Relaxed structures from a DFT study of interstitial H in amorphous In-Ga-Zn oxide (In:Ga:Zn = 2:3:1)

They can include metastable forms and reference structures, such as a clean host or a free molecule. Learned potentials proposed many of the starting structures, and made any amorphous part.

A periodic cell (Ga36HIn24O102Zn12, charge +1), relaxed in r2SCAN:
175
Lattice="12.983 0 0 0 12.983 0 0 0 12.983" pbc="T T T"
O 0.186 4.266 0.031
O 10.405 5.554 0.04
O 8.681 10.127 0.001
O 2.884 11.674 0.031
Ga 8.938 4.391 0.135
Ga 4.841 12.09 0.163
In 2.084 9.741 0.258
O 6.637 12.29 0.512
Ga 9.942 8.991 0.611
O 5.315 10.005 0.575
In 7.624 1.068 0.795
Ga 6.239 6.25 0.85
Ga 4.938 3.283 0.912
O 0.274 12.719 0.939
Ga 11.998 5.337 0.968
Zn 7.205 10.548 1.043
Zn 1.804 3.554 1.105
O 12.608 7.117 1.214
O 4.285 0.434 1.392
O 11.708 2.314 1.446
O 8.792 3.01 1.361
In 2.246 12.943 1.573
O 11.211 9.84 1.661
O 5.756 4.76 1.757
O 6.343 7.683 1.933
O 3.071 8.884 1.899
O 9.367 0.222 1.973
In 2.08 6.87 2.032
O 9.298 7.977 2.047
Ga 4.887 8.812 2.021
O 0.712 9.991 1.986
Zn 12.195 11.497 2.03
O 1.695 1.877 2.212
Ga 10.137 1.919 2.166
O 1.433 4.917 2.477
Ga 12.337 8.543 2.456
O 4.248 2.868 2.565
Ga 12.869 1.631 2.658
O 6.831 1.66 2.725
O 11.47 5.049 2.718
Ga 5.107 1.095 2.92
O 7.846 10.621 2.934
O 8.239 5.447 3.07
O 3.772 6.6 3.209
In 7.785 3.44 3.337
Ga 9.114 12.013 3.342
O 12.226 0.057 3.382
O 2.473 11.834 3.408
In 10.043 6.365 3.494
O 0.843 7.849 3.5
Ga 9.382 9.171 3.498
Ga 0.031 4.553 3.62
In 4.656 4.743 3.599
Zn 7.081 6.955 3.584
Ga 1.699 10.094 3.551
O 5.291 9.237 3.785
O 5.378 12.163 3.773
O 9.698 2.482 3.88
O 11.13 8.183 3.972
Zn 2.313 2.337 4.147
O 0.171 2.836 4.1
Ga 6.36 10.682 4.083
O 10.212 10.723 4.055
O 4.065 1.175 4.513
O 8.29 8.127 4.643
Ga 3.745 12.303 4.674
O 6.289 3.802 4.82
O 0.292 10.696 4.758
O 8.521 12.931 4.825
In 4.096 7.838 4.949
O 5.737 6.357 4.963
O 2.604 9.314 4.959
O 3.471 3.79 5.124
O 0.022 5.578 5.185
Ga 0.854 7.286 5.233
Ga 9.717 1.298 5.285
Zn 11.578 9.836 5.316
In 0.013 12.77 5.322
O 9.851 5.417 5.489
O 1.577 1.133 5.604
O 6.948 10.612 5.836
H 9.127 5.948 5.876
In 5.212 2.28 5.975
O 2.475 6.713 5.953
O 11.127 0.455 6.115
Ga 6.315 5.165 6.349
Ga 7.54 12.285 6.313
Ga 2.934 4.995 6.385
In 7.12 8.412 6.364
O 0.047 8.498 6.373
O 3.5 11.67 6.374
O 8.942 2.479 6.474
In 1.622 10.189 6.606
O 6.497 0.782 6.655
Ga 9.971 3.972 6.688
Ga 12.926 4.674 6.789
O 5.048 8.48 6.793
O 11.705 3.356 6.966
O 10.657 10.56 6.952
O 7.502 6.415 7.084
Ga 1.879 2.034 7.168
O 1.621 3.94 7.195
O 0.462 11.771 7.21
O 3.707 1.69 7.429
O 6.23 3.556 7.422
O 4.4 5.478 7.424
Ga 10.612 12.321 7.55
O 8.761 12.622 7.679
Zn 4.596 10.187 7.819
Ga 3.846 12.861 7.827
Ga 12.282 7.83 7.94
O 10.462 7.862 7.928
O 12.916 6.089 7.974
In 7.88 1.62 8.109
O 2.774 9.305 8.145
O 9.588 4.745 8.233
O 8.016 9.082 8.157
Ga 9.816 9.565 8.228
Zn 9.084 6.566 8.32
O 5.322 11.903 8.404
O 0.799 1.494 8.522
In 4.084 7.426 8.483
In 11.769 2.14 8.791
Ga 0.667 12.601 8.857
O 11.639 12.98 8.922
In 5.065 4.176 9.063
O 2.596 12.386 9.055
O 12.799 9.054 9.199
O 9.655 2.089 9.333
O 5.259 9.078 9.447
Ga 7.095 9.421 9.696
O 6.821 1.106 9.809
In 0.666 5.452 9.81
O 2.344 7.051 9.822
Zn 8.91 4.113 9.854
O 9.993 10.313 9.861
O 12.492 3.707 10.027
O 4.973 6.121 9.994
In 1.751 9.068 9.996
Ga 6.053 12.436 10.024
O 6.923 4.178 10.173
O 4.385 2.679 10.331
O 9.072 6.276 10.335
O 7.275 11.105 10.421
O 2.352 4.518 10.527
O 0.693 11.744 10.564
In 6.968 6.209 10.886
In 11.786 9.901 10.9
Zn 2.875 11.833 10.903
O 12.285 6.495 10.963
Zn 6.251 2.455 11.05
Ga 9.793 1.74 11.174
O 7.106 8.288 11.157
Ga 2.868 2.918 11.3
O 4.74 12.382 11.306
Ga 10.497 6.622 11.441
O 3.232 9.647 11.376
O 11.633 1.607 11.451
In 9.096 11.484 11.479
O 9.285 3.432 11.619
In 3.364 6.036 11.569
Ga 12.845 3.01 11.702
In 5.147 8.906 11.699
O 1.414 1.955 11.857
O 0.586 9.246 11.86
O 8.79 0.515 12.02
In 12.667 12.868 11.993
O 10.709 8.345 12.057
O 11.125 11.495 12.057
Zn 0.246 7.404 12.367
O 5.036 6.91 12.551
O 7.596 5.604 12.804
O 6.197 2.408 12.925
O 3.433 3.839 12.915
O 2.108 7.013 12.917

A periodic cell (Ga36HIn24O102Zn12, charge +1), relaxed in HSE06:
175
Lattice="12.983 0 0 0 12.983 0 0 0 12.983" pbc="T T T"
O 10.383 5.521 0.026
O 8.692 10.141 0.012
O 2.897 11.669 0.05
O 0.163 4.246 0.053
Ga 8.911 4.38 0.117
Ga 4.831 12.095 0.164
In 2.083 9.748 0.265
O 6.626 12.293 0.494
Ga 9.938 8.995 0.629
O 5.319 9.995 0.576
In 7.615 1.061 0.764
Ga 6.211 6.245 0.849
Ga 4.953 3.267 0.925
O 0.298 12.677 0.9
Ga 11.974 5.33 0.965
Zn 7.199 10.554 1.036
Zn 1.804 3.567 1.113
O 12.528 7.116 1.198
O 8.802 3.002 1.347
O 4.28 0.432 1.404
O 11.706 2.291 1.485
In 2.242 12.949 1.57
O 11.221 9.838 1.661
O 5.778 4.745 1.765
O 6.35 7.673 1.93
O 3.075 8.89 1.895
O 9.35 0.211 1.977
Ga 4.888 8.793 2.014
O 0.72 9.978 1.992
Zn 12.223 11.494 2.028
In 2.112 6.877 2.053
O 9.301 7.98 2.059
O 1.695 1.874 2.213
Ga 10.129 1.893 2.169
Ga 12.329 8.531 2.448
O 1.44 4.938 2.486
O 4.264 2.871 2.584
O 6.832 1.661 2.678
Ga 12.881 1.657 2.699
O 11.472 5.047 2.721
Ga 5.122 1.086 2.922
O 7.822 10.624 2.935
O 8.259 5.446 3.099
O 3.82 6.606 3.181
In 7.802 3.431 3.286
Ga 9.087 12.002 3.339
O 12.279 0.056 3.377
O 2.475 11.845 3.406
In 10.058 6.352 3.507
O 0.822 7.821 3.474
Ga 9.371 9.161 3.508
Ga 1.705 10.109 3.548
Ga 0.039 4.577 3.622
In 4.677 4.742 3.603
Zn 7.092 6.962 3.576
O 5.286 9.219 3.783
O 5.375 12.156 3.779
O 9.68 2.459 3.879
O 11.119 8.173 3.975
O 10.19 10.716 4.048
Zn 2.358 2.345 4.137
O 0.205 2.868 4.111
Ga 6.343 10.668 4.085
O 4.109 1.181 4.527
O 8.255 8.158 4.646
Ga 3.745 12.317 4.672
O 6.366 3.771 4.784
O 0.292 10.689 4.756
O 8.509 12.925 4.822
In 4.092 7.829 4.947
O 2.596 9.307 4.947
O 5.723 6.314 4.961
O 3.532 3.808 5.15
O 12.955 5.59 5.191
Ga 0.83 7.281 5.209
Ga 9.705 1.284 5.287
Zn 11.572 9.835 5.303
In 0.032 12.759 5.313
O 9.853 5.389 5.499
O 1.593 1.115 5.571
O 2.461 6.682 5.832
O 6.926 10.624 5.84
H 9.14 5.928 5.893
In 5.228 2.301 5.994
O 11.127 0.421 6.076
Ga 6.477 5.137 6.223
Ga 7.525 12.292 6.302
Ga 2.915 5.003 6.392
In 7.112 8.419 6.372
O 0.065 8.488 6.378
O 3.512 11.661 6.362
O 8.965 2.442 6.519
In 1.626 10.175 6.594
O 6.545 0.825 6.688
Ga 9.973 3.949 6.701
Ga 12.917 4.675 6.787
O 5.049 8.463 6.789
O 11.703 3.356 6.992
O 7.59 6.413 6.987
O 10.674 10.536 6.959
Ga 1.886 2.024 7.131
O 1.594 3.911 7.126
O 0.482 11.761 7.197
O 3.707 1.671 7.401
O 6.098 3.707 7.355
Ga 10.65 12.301 7.524
O 4.136 5.556 7.62
O 8.786 12.564 7.658
Zn 4.593 10.19 7.804
Ga 3.85 12.856 7.81
Ga 12.301 7.829 7.942
O 10.482 7.859 7.934
O 12.934 6.084 7.988
In 7.976 1.505 8.163
O 9.57 4.723 8.235
O 8.01 9.06 8.163
O 2.756 9.308 8.154
Ga 9.811 9.551 8.225
Zn 9.118 6.553 8.311
O 5.33 11.914 8.396
O 0.81 1.486 8.485
In 4.042 7.467 8.534
In 11.801 2.138 8.796
Ga 0.692 12.603 8.839
O 11.661 0 8.89
O 2.61 12.379 9.032
In 5.031 4.284 9.058
O 12.792 9.045 9.218
O 9.696 2.063 9.354
O 5.249 9.108 9.448
Ga 7.083 9.43 9.695
O 6.83 1.101 9.821
In 0.651 5.466 9.836
Zn 8.886 4.103 9.852
O 2.312 7.096 9.881
O 9.972 10.279 9.863
O 12.518 3.693 10.035
In 1.735 9.105 10.015
Ga 6.042 12.437 10.027
O 6.904 4.216 10.131
O 4.985 6.195 10.064
O 4.376 2.766 10.302
O 9.069 6.277 10.333
O 7.281 11.115 10.406
O 2.32 4.577 10.608
O 0.739 11.79 10.562
In 6.981 6.224 10.885
In 11.745 9.837 10.908
Zn 2.862 11.877 10.908
Zn 6.225 2.497 11.014
O 12.271 6.494 10.984
Ga 9.822 1.735 11.196
O 7.078 8.297 11.153
Ga 2.888 2.97 11.316
O 4.732 12.392 11.305
O 3.224 9.635 11.394
O 11.655 1.599 11.479
Ga 10.485 6.609 11.452
In 9.093 11.469 11.475
O 9.24 3.406 11.611
In 3.34 6.104 11.59
Ga 12.879 2.997 11.708
In 5.135 8.907 11.708
O 1.454 1.978 11.847
O 0.572 9.268 11.869
O 8.823 0.497 12.026
O 11.125 11.471 12.006
In 12.653 12.834 11.981
O 10.673 8.331 12.067
Zn 0.235 7.422 12.386
O 4.977 6.953 12.619
O 7.563 5.593 12.794
O 6.196 2.407 12.902
O 3.449 3.828 12.948
O 2.078 7.023 12.959

A periodic cell (Ga36HIn24O102Zn12, charge -1), relaxed in r2SCAN:
175
Lattice="12.983 0 0 0 12.983 0 0 0 12.983" pbc="T T T"
O 10.5 5.554 0.033
O 2.17 7.074 0.032
O 8.61 10.322 0.038
Ga 4.706 12.618 0.043
O 0.206 4.236 0.128
Ga 9.087 4.364 0.115
O 2.998 11.841 0.175
In 2.116 9.894 0.268
O 5.258 9.447 0.524
Ga 9.81 9.057 0.551
In 7.567 0.972 0.72
Ga 6.293 5.879 0.827
O 6.327 12.25 0.753
O 0.29 12.632 0.833
Zn 6.924 10.374 0.865
Ga 12.034 5.374 1.034
Ga 4.787 2.962 1.073
Zn 1.918 3.639 1.248
O 12.646 7.164 1.233
O 8.746 2.978 1.296
O 4.184 0.899 1.422
O 11.634 2.292 1.416
In 2.142 0.03 1.648
O 11.114 9.862 1.641
O 5.966 4.372 1.842
O 9.274 0.174 1.892
O 6.239 7.273 1.948
O 9.126 8.052 1.924
O 0.636 10.048 1.928
Zn 12.139 11.516 1.935
Ga 4.772 8.434 2.047
O 2.969 9.039 2.002
Ga 10.065 1.85 2.105
In 1.952 6.995 2.093
O 1.547 1.909 2.218
Ga 12.262 8.598 2.415
O 3.683 3.369 2.548
O 1.327 5.048 2.469
O 6.744 1.624 2.623
Ga 12.758 1.737 2.733
O 11.427 5.104 2.755
O 7.68 10.651 2.807
Ga 5.277 0.664 2.957
O 3.809 6.78 3.036
In 7.72 3.454 3.188
O 12.18 0.078 3.3
Ga 8.969 11.955 3.254
Ga 9.362 9.135 3.378
O 2.335 11.89 3.433
O 8.355 5.42 3.534
O 0.788 8.027 3.538
Ga 1.683 10.034 3.495
Ga 12.975 4.599 3.631
In 4.638 4.878 3.616
Zn 7.183 6.989 3.561
O 5.36 9.056 3.726
O 9.625 2.421 3.798
O 5.151 11.985 3.751
O 11.065 8.183 3.946
Zn 2.467 2.453 4.013
In 10.166 6.237 4.038
Ga 6.286 10.578 4.017
O 10.092 10.714 4.004
O 0.066 2.896 4.164
O 4.16 1.224 4.381
O 8.272 8.229 4.598
O 6.332 3.763 4.718
O 0.224 10.647 4.699
Ga 3.52 12.444 4.732
O 8.397 12.928 4.723
O 5.642 6.293 4.951
In 4.111 7.879 4.992
O 2.616 9.372 4.976
O 0.15 5.667 5.112
Ga 9.66 1.24 5.196
O 3.526 3.874 5.245
Ga 0.896 7.351 5.24
In 0.012 12.717 5.212
Zn 11.498 9.86 5.26
O 1.649 1.067 5.413
O 10.654 5.195 5.759
O 2.532 6.704 5.8
O 6.858 10.657 5.777
O 11.078 0.359 5.979
In 5.152 2.401 5.957
Ga 6.639 5.151 6.097
Ga 7.443 12.332 6.246
O 8.865 2.392 6.393
O 0.058 8.493 6.413
In 7.182 8.493 6.363
O 3.469 11.711 6.389
Ga 2.751 5.003 6.503
O 6.444 0.861 6.621
Ga 12.506 4.718 6.585
In 1.586 10.135 6.646
Ga 9.893 3.858 6.737
O 7.718 6.485 6.735
O 5.11 8.552 6.761
O 10.624 10.525 6.923
Ga 1.754 2.077 6.986
O 1.315 3.914 6.979
O 11.591 3.213 7.137
O 0.451 11.767 7.124
O 3.6 1.736 7.308
O 6.098 3.801 7.278
Ga 10.585 12.302 7.469
O 8.721 12.6 7.587
Zn 4.553 10.272 7.781
Ga 3.811 12.959 7.796
O 12.61 6.01 7.911
O 3.69 5.513 7.975
Ga 12.269 7.82 7.975
O 10.434 7.856 7.959
In 7.913 1.579 8.097
O 9.033 4.564 8.127
Zn 9.112 6.461 8.152
O 2.782 9.236 8.15
O 7.986 9.173 8.181
Ga 9.797 9.554 8.239
O 0.782 1.456 8.399
O 5.296 12.014 8.357
In 4.341 7.498 8.502
Ga 0.651 12.58 8.778
In 11.787 2.083 8.87
O 11.617 12.928 8.854
In 5.189 4.427 9.029
O 2.568 12.407 8.984
O 5.963 6.39 9.177
O 12.848 9.069 9.193
O 9.645 2.009 9.331
H 1.443 6.996 9.434
O 5.264 9.35 9.424
In 0.513 5.409 9.702
Ga 7.067 9.507 9.744
O 6.783 1.191 9.766
O 10.046 10.343 9.839
Zn 8.821 4.105 9.914
In 1.85 8.809 10.045
Ga 6.039 12.514 9.967
O 12.425 3.688 10.088
O 4.307 2.884 10.201
O 9.165 6.232 10.284
O 6.872 4.145 10.365
O 7.292 11.232 10.398
O 3.534 7.434 10.497
O 0.666 11.747 10.495
O 2.156 4.609 10.682
Zn 2.884 11.801 10.77
In 7.09 6.285 10.92
In 11.87 9.934 10.875
Zn 6.073 2.486 11.034
O 12.286 6.494 11.023
Ga 9.773 1.709 11.16
Ga 2.792 2.934 11.194
O 7.033 8.384 11.203
O 4.662 12.702 11.201
O 3.149 9.939 11.349
O 11.613 1.601 11.44
In 9.146 11.485 11.42
Ga 10.512 6.659 11.455
O 9.411 3.424 11.598
In 4.925 8.698 11.554
O 1.363 1.91 11.722
Ga 12.823 3.034 11.77
In 3.32 5.812 11.874
O 0.634 9.216 11.874
In 12.713 12.904 11.912
O 8.728 0.498 11.988
O 10.633 8.415 12.019
O 11.156 11.52 12.032
O 5.252 6.375 12.353
Zn 0.301 7.387 12.376
O 7.795 5.603 12.842
O 6.002 2.155 12.891
O 3.439 3.716 12.875

A periodic cell (Ga36HIn24O102Zn12, charge -1), relaxed in HSE06:
175
Lattice="12.983 0 0 0 12.983 0 0 0 12.983" pbc="T T T"
O 2.151 7.057 0.031
O 8.609 10.343 0.029
Ga 4.698 12.624 0.035
O 0.193 4.212 0.129
Ga 9.063 4.353 0.119
O 10.48 5.533 0.067
O 3.013 11.822 0.205
In 2.103 9.901 0.263
O 5.271 9.439 0.508
Ga 9.797 9.086 0.568
In 7.565 0.974 0.716
O 6.333 12.266 0.698
Ga 6.282 5.885 0.821
O 0.294 12.6 0.818
Zn 6.924 10.396 0.871
Ga 12.032 5.345 1.039
Ga 4.799 2.976 1.061
Zn 1.931 3.639 1.225
O 12.62 7.14 1.23
O 8.746 2.976 1.312
O 4.186 0.903 1.409
O 11.625 2.293 1.474
In 2.139 0.018 1.637
O 11.132 9.845 1.642
O 5.969 4.383 1.844
O 9.258 0.181 1.916
O 9.07 8.098 1.918
O 0.645 10.029 1.929
O 6.213 7.263 1.956
Ga 4.772 8.449 2.034
O 2.967 9.018 1.966
Zn 12.166 11.502 1.967
Ga 10.053 1.847 2.136
In 1.963 7.004 2.086
O 1.56 1.894 2.171
O 1.353 5.06 2.446
Ga 12.253 8.567 2.411
O 3.696 3.377 2.537
O 6.736 1.63 2.612
Ga 12.79 1.739 2.738
O 11.474 5.07 2.774
O 7.622 10.695 2.814
Ga 5.26 0.689 2.955
O 3.798 6.776 3.043
In 7.714 3.459 3.182
O 12.223 0.085 3.312
Ga 8.936 11.947 3.26
Ga 9.35 9.105 3.402
O 2.327 11.886 3.425
O 8.392 5.417 3.527
Zn 7.211 6.982 3.54
O 0.767 8.001 3.523
Ga 1.666 10.043 3.499
Ga 0.057 4.614 3.637
In 4.638 4.886 3.607
O 5.307 9.092 3.715
O 9.602 2.418 3.823
O 5.121 12.023 3.759
O 11.031 8.14 3.936
Zn 2.464 2.484 3.99
Ga 6.239 10.604 4.026
O 10.067 10.696 3.986
O 0.203 2.906 4.147
In 10.214 6.169 4.051
O 4.158 1.26 4.38
O 8.205 8.273 4.6
O 6.351 3.771 4.714
O 0.199 10.644 4.685
Ga 3.474 12.5 4.733
O 8.403 12.918 4.74
O 5.647 6.3 4.926
In 4.109 7.875 4.973
O 2.564 9.33 4.974
O 0.153 5.678 5.12
Ga 9.649 1.233 5.215
O 3.554 3.892 5.241
Ga 0.919 7.364 5.236
In 0.016 12.702 5.219
Zn 11.479 9.866 5.253
O 1.677 1.01 5.412
O 10.676 5.173 5.782
O 2.544 6.696 5.784
O 6.82 10.677 5.783
O 11.081 0.344 5.968
In 5.171 2.415 5.957
Ga 6.629 5.172 6.079
Ga 7.429 12.337 6.252
O 8.906 2.373 6.447
O 0.07 8.484 6.421
In 7.154 8.494 6.365
O 3.477 11.704 6.362
Ga 2.774 5.007 6.503
O 6.475 0.891 6.634
Ga 12.541 4.72 6.602
O 7.708 6.493 6.732
In 1.588 10.122 6.651
Ga 9.924 3.845 6.774
O 5.091 8.54 6.75
O 1.344 3.898 6.941
O 10.623 10.517 6.927
Ga 1.776 2.065 6.962
O 0.454 11.743 7.119
O 11.626 3.216 7.154
O 3.616 1.725 7.284
O 6.059 3.85 7.255
Ga 10.599 12.294 7.461
O 8.732 12.579 7.582
Zn 4.544 10.278 7.769
Ga 3.82 12.95 7.766
O 12.66 6.008 7.931
O 3.679 5.536 7.985
O 10.444 7.848 7.961
Ga 12.277 7.812 7.977
In 7.956 1.529 8.129
O 9.076 4.571 8.152
Zn 9.102 6.465 8.15
O 2.766 9.231 8.157
O 7.981 9.165 8.166
Ga 9.791 9.54 8.229
O 5.304 12.026 8.343
O 0.793 1.445 8.364
In 4.332 7.511 8.507
Ga 0.673 12.58 8.763
O 11.635 12.926 8.836
In 11.812 2.071 8.866
O 2.582 12.38 8.936
In 5.193 4.455 9.017
O 5.946 6.409 9.188
O 12.83 9.056 9.212
O 9.678 1.988 9.348
O 5.26 9.366 9.406
H 1.413 7.011 9.536
Ga 7.062 9.517 9.726
O 6.794 1.184 9.775
In 0.483 5.41 9.753
O 10.01 10.299 9.844
Zn 8.812 4.124 9.934
Ga 6.021 12.518 9.964
O 12.447 3.655 10.098
In 1.841 8.824 10.054
O 4.316 2.925 10.184
O 9.142 6.238 10.31
O 6.866 4.168 10.352
O 7.286 11.241 10.378
O 3.541 7.465 10.501
O 0.725 11.815 10.5
O 2.16 4.641 10.685
Zn 2.858 11.826 10.756
In 7.07 6.3 10.925
In 11.807 9.84 10.889
Zn 6.074 2.506 11.02
O 12.247 6.481 11.054
Ga 9.801 1.711 11.176
Ga 2.814 2.974 11.191
O 7.006 8.396 11.18
O 4.643 12.706 11.194
O 3.13 9.952 11.349
In 9.129 11.485 11.406
O 11.634 1.579 11.481
Ga 10.478 6.637 11.496
In 4.918 8.734 11.538
O 9.403 3.415 11.608
O 1.414 1.933 11.718
Ga 12.858 2.999 11.774
In 3.321 5.845 11.863
O 0.618 9.221 11.873
In 12.678 12.847 11.914
O 8.761 0.494 12.002
O 10.599 8.394 12.047
O 11.145 11.472 11.982
O 5.249 6.373 12.347
Zn 0.292 7.388 12.386
O 7.78 5.595 12.839
O 6.02 2.175 12.886
O 3.462 3.746 12.868

A periodic cell (Ga36In24O102Zn12), relaxed in r2SCAN:
174
Lattice="12.983 0 0 0 12.983 0 0 0 12.983" pbc="T T T"
O 8.595 10.275 0.017
Ga 4.732 12.696 0.047
O 0.213 4.256 0.131
Ga 9.074 4.367 0.085
O 2.195 7.063 0.055
O 2.993 11.941 0.127
In 2.146 9.972 0.299
O 5.26 9.451 0.509
Ga 9.798 9.03 0.567
In 7.581 0.984 0.707
Ga 6.265 5.905 0.763
O 6.314 12.274 0.822
O 0.296 12.617 0.828
Zn 6.918 10.393 0.861
Ga 4.787 2.99 1.041
Ga 12.039 5.386 1.06
O 12.652 7.175 1.212
O 8.761 2.994 1.288
Zn 1.925 3.676 1.27
O 4.181 0.944 1.434
O 11.67 2.325 1.407
In 2.131 0.095 1.64
O 11.104 9.855 1.644
O 5.969 4.396 1.785
O 9.303 0.183 1.863
O 6.25 7.281 1.902
O 0.633 10.063 1.931
O 9.131 8.035 1.958
Ga 4.784 8.448 2.035
O 2.98 9.077 2.01
Zn 12.14 11.521 1.954
Ga 10.089 1.862 2.075
In 1.963 6.991 2.104
O 1.532 1.955 2.283
Ga 12.277 8.603 2.407
O 3.686 3.413 2.513
O 1.298 5.057 2.5
O 6.774 1.643 2.605
Ga 12.738 1.778 2.787
O 11.411 5.162 2.777
O 7.731 10.652 2.8
Ga 5.321 0.658 2.93
O 3.834 6.802 3.007
In 7.762 3.46 3.188
Ga 9.009 11.973 3.237
O 12.175 0.094 3.304
Ga 9.4 9.161 3.384
O 2.371 11.907 3.4
Zn 7.259 7.023 3.473
O 0.805 8.037 3.529
Ga 1.721 10.049 3.469
In 4.68 4.9 3.587
O 8.377 5.42 3.597
Ga 12.943 4.611 3.662
O 5.41 9.055 3.709
O 5.192 11.985 3.739
O 9.656 2.417 3.777
Zn 2.563 2.453 4.003
O 11.099 8.21 3.959
Ga 6.329 10.581 4.002
O 10.135 10.743 4.005
In 10.174 6.277 4.105
O 12.883 2.922 4.228
O 4.205 1.223 4.365
O 8.329 8.214 4.604
O 6.349 3.765 4.692
O 0.271 10.669 4.704
Ga 3.565 12.437 4.703
O 8.441 12.938 4.713
O 5.672 6.31 4.925
O 2.655 9.38 4.947
In 4.147 7.886 4.969
O 0.172 5.69 5.135
Ga 9.712 1.245 5.182
O 3.555 3.881 5.214
Ga 0.932 7.371 5.229
In 0.036 12.74 5.207
Zn 11.538 9.867 5.253
O 1.66 1.106 5.383
O 10.699 5.262 5.85
O 2.566 6.715 5.776
O 6.893 10.653 5.766
In 5.186 2.402 5.944
O 11.118 0.375 6.012
Ga 6.659 5.16 6.063
Ga 7.484 12.328 6.229
In 7.184 8.479 6.339
O 8.936 2.397 6.39
O 0.088 8.508 6.409
O 3.485 11.726 6.371
Ga 2.768 5.003 6.467
O 6.487 0.863 6.604
Ga 12.579 4.741 6.618
In 1.621 10.175 6.586
Ga 9.934 3.875 6.763
O 7.714 6.486 6.76
O 5.112 8.557 6.76
O 10.667 10.499 6.934
Ga 1.778 2.069 6.977
O 1.347 3.899 6.956
O 0.487 11.787 7.125
O 3.626 1.733 7.291
O 11.628 3.306 7.263
O 6.084 3.831 7.252
Ga 10.618 12.28 7.474
O 8.755 12.584 7.581
Zn 4.587 10.271 7.763
Ga 3.846 12.96 7.786
O 3.65 5.515 7.967
O 12.899 6.054 7.964
O 10.497 7.814 7.974
Ga 12.325 7.818 7.963
In 7.951 1.572 8.074
O 8.998 4.54 8.127
Zn 9.133 6.44 8.136
O 2.769 9.277 8.129
O 8.001 9.127 8.17
Ga 9.81 9.511 8.221
O 5.324 12.002 8.346
O 0.804 1.462 8.405
In 4.259 7.505 8.479
Ga 0.703 12.579 8.781
In 11.789 2.023 8.882
O 11.652 12.885 8.879
In 5.162 4.428 9.005
O 2.618 12.426 9.005
O 5.843 6.408 9.244
O 9.666 1.964 9.338
O 12.933 8.95 9.265
O 5.236 9.317 9.432
O 6.791 1.211 9.729
Ga 7.053 9.483 9.718
In 0.375 5.212 9.769
O 10.067 10.269 9.835
Zn 8.813 4.063 9.908
Ga 6.085 12.521 9.945
In 1.895 9.115 10.063
O 4.272 2.906 10.202
O 12.284 3.568 10.234
O 6.856 4.153 10.336
O 9.209 6.205 10.265
O 3.247 7.463 10.398
O 7.31 11.209 10.356
O 0.729 11.691 10.473
O 2.129 4.637 10.6
Zn 2.954 11.912 10.825
In 7.117 6.281 10.869
In 11.846 9.821 10.902
Zn 6.054 2.487 11.004
O 12.357 6.556 10.966
Ga 9.758 1.659 11.167
Ga 2.75 2.953 11.189
O 7.037 8.369 11.18
O 4.737 12.754 11.205
Ga 10.552 6.628 11.439
O 3.24 10.01 11.405
In 9.148 11.435 11.403
In 4.92 8.659 11.544
O 11.568 1.491 11.568
O 9.351 3.369 11.597
O 1.353 1.909 11.752
In 3.281 5.834 11.823
Ga 12.745 2.919 11.933
O 0.674 9.26 11.907
In 12.708 12.79 11.897
O 8.69 0.443 11.963
O 10.647 8.362 12.049
O 11.154 11.431 12.027
O 5.208 6.446 12.286
Zn 0.364 7.413 12.379
O 3.416 3.764 12.843
O 7.786 5.615 12.804
O 5.981 2.135 12.865
O 10.536 5.505 12.968
